Relaxed structures: RbSn2AsBr2

In RbSn2AsBr2, one Br atom in 8 was replaced by S, Cl or Se. All runs used one cell of 24 atoms, in which the atoms and the lattice relaxed.

S substituting for Br in RbSn2AsBr2 (P-6m2), 1 in 8, spin-polarized, relaxed in PBE (CP2K):
{"group": "P3m1", "cell": {"a": 8.618, "c": 12.449}, "sites": [["As", "1c", "2/3", "1/3", 0.0154], ["As", "3d", 0.1676, 0.3351, 0.9989], ["Br", "1a", 0, 0, 0.3295], ["Br", "3d", 0.0058, 0.5029, 0.68], ["Br", "3d", 0.5013, 0.0026, 0.3137], ["Rb", "1b", "1/3", "2/3", 0.493], ["Rb", "3d", 0.329, 0.1645, 0.5025], ["S", "1a", 0, 0, 0.7286], ["Sn", "1b", "1/3", "2/3", 0.1399], ["Sn", "1b", "1/3", "2/3", 0.8698], ["Sn", "3d", 0.3094, 0.1547, 0.8504], ["Sn", "3d", 0.3385, 0.1692, 0.1291]]}

Cl substituting for Br in RbSn2AsBr2 (P-6m2), 1 in 8, relaxed in r2SCAN (VASP):
{"group": "P3m1", "cell": {"a": 8.452, "c": 12.437}, "sites": [["As", "1c", "2/3", "1/3", 0.9763], ["As", "3d", 0.167, 0.334, 0.0075], ["Br", "1a", 0, 0, 0.2979], ["Br", "3d", 0.0098, 0.5049, 0.323], ["Br", "3d", 0.5048, 0.0097, 0.6902], ["Cl", "1a", 0, 0, 0.6584], ["Rb", "1b", "1/3", "2/3", 0.5145], ["Rb", "3d", 0.329, 0.1645, 0.4986], ["Sn", "1b", "1/3", "2/3", 0.1522], ["Sn", "1b", "1/3", "2/3", 0.8793], ["Sn", "3d", 0.322, 0.161, 0.8582], ["Sn", "3d", 0.34, 0.17, 0.1295]]}

Cl substituting for Br in RbSn2AsBr2 (P-6m2), 1 in 8, relaxed in PBEsol (GPAW):
{"group": "P3m1", "cell": {"a": 8.386, "c": 12.139}, "sites": [["As", "1c", "2/3", "1/3", 0.9871], ["As", "3d", 0.167, 0.3339, 0.0032], ["Br", "1a", 0, 0, 0.3064], ["Br", "3d", 0.0005, 0.5003, 0.3187], ["Br", "3d", 0.501, 0.002, 0.6877], ["Cl", "1a", 0, 0, 0.673], ["Rb", "1b", "1/3", "2/3", 0.5038], ["Rb", "3d", 0.3269, 0.1635, 0.5024], ["Sn", "1b", "1/3", "2/3", 0.1426], ["Sn", "1b", "1/3", "2/3", 0.8673], ["Sn", "3d", 0.3246, 0.1623, 0.86], ["Sn", "3d", 0.3383, 0.1692, 0.1346]]}

Cl substituting for Br in RbSn2AsBr2 (P-6m2), 1 in 8, relaxed in PBE (CP2K):
{"group": "P3m1", "cell": {"a": 8.646, "c": 12.384}, "sites": [["As", "1c", "2/3", "1/3", 0.9907], ["As", "3d", 0.1668, 0.3335, 0.0021], ["Br", "1a", 0, 0, 0.3091], ["Br", "3d", 0.5001, 0.0003, 0.6864], ["Br", "3d", 0.5002, 0.0005, 0.3183], ["Cl", "1a", 0, 0, 0.6736], ["Rb", "1b", "1/3", "2/3", 0.5019], ["Rb", "3d", 0.327, 0.1635, 0.5031], ["Sn", "1b", "1/3", "2/3", 0.1402], ["Sn", "1b", "1/3", "2/3", 0.8668], ["Sn", "3d", 0.3275, 0.1637, 0.8614], ["Sn", "3d", 0.3361, 0.168, 0.1346]]}

Se substituting for Br in RbSn2AsBr2 (P-6m2), 1 in 8, spin-polarized, relaxed in PBE (CP2K):
{"group": "P3m1", "cell": {"a": 8.629, "c": 12.478}, "sites": [["As", "1c", "2/3", "1/3", 0.0174], ["As", "3d", 0.1677, 0.3355, 0.9989], ["Br", "1a", 0, 0, 0.3291], ["Br", "3d", 0.0027, 0.5013, 0.6809], ["Br", "3d", 0.5006, 0.0011, 0.3133], ["Rb", "1b", "1/3", "2/3", 0.4952], ["Rb", "3d", 0.3322, 0.1661, 0.5002], ["Se", "1a", 0, 0, 0.7209], ["Sn", "1b", "1/3", "2/3", 0.1385], ["Sn", "1b", "1/3", "2/3", 0.8693], ["Sn", "3d", 0.3163, 0.1581, 0.853], ["Sn", "3d", 0.337, 0.1685, 0.1301]]}
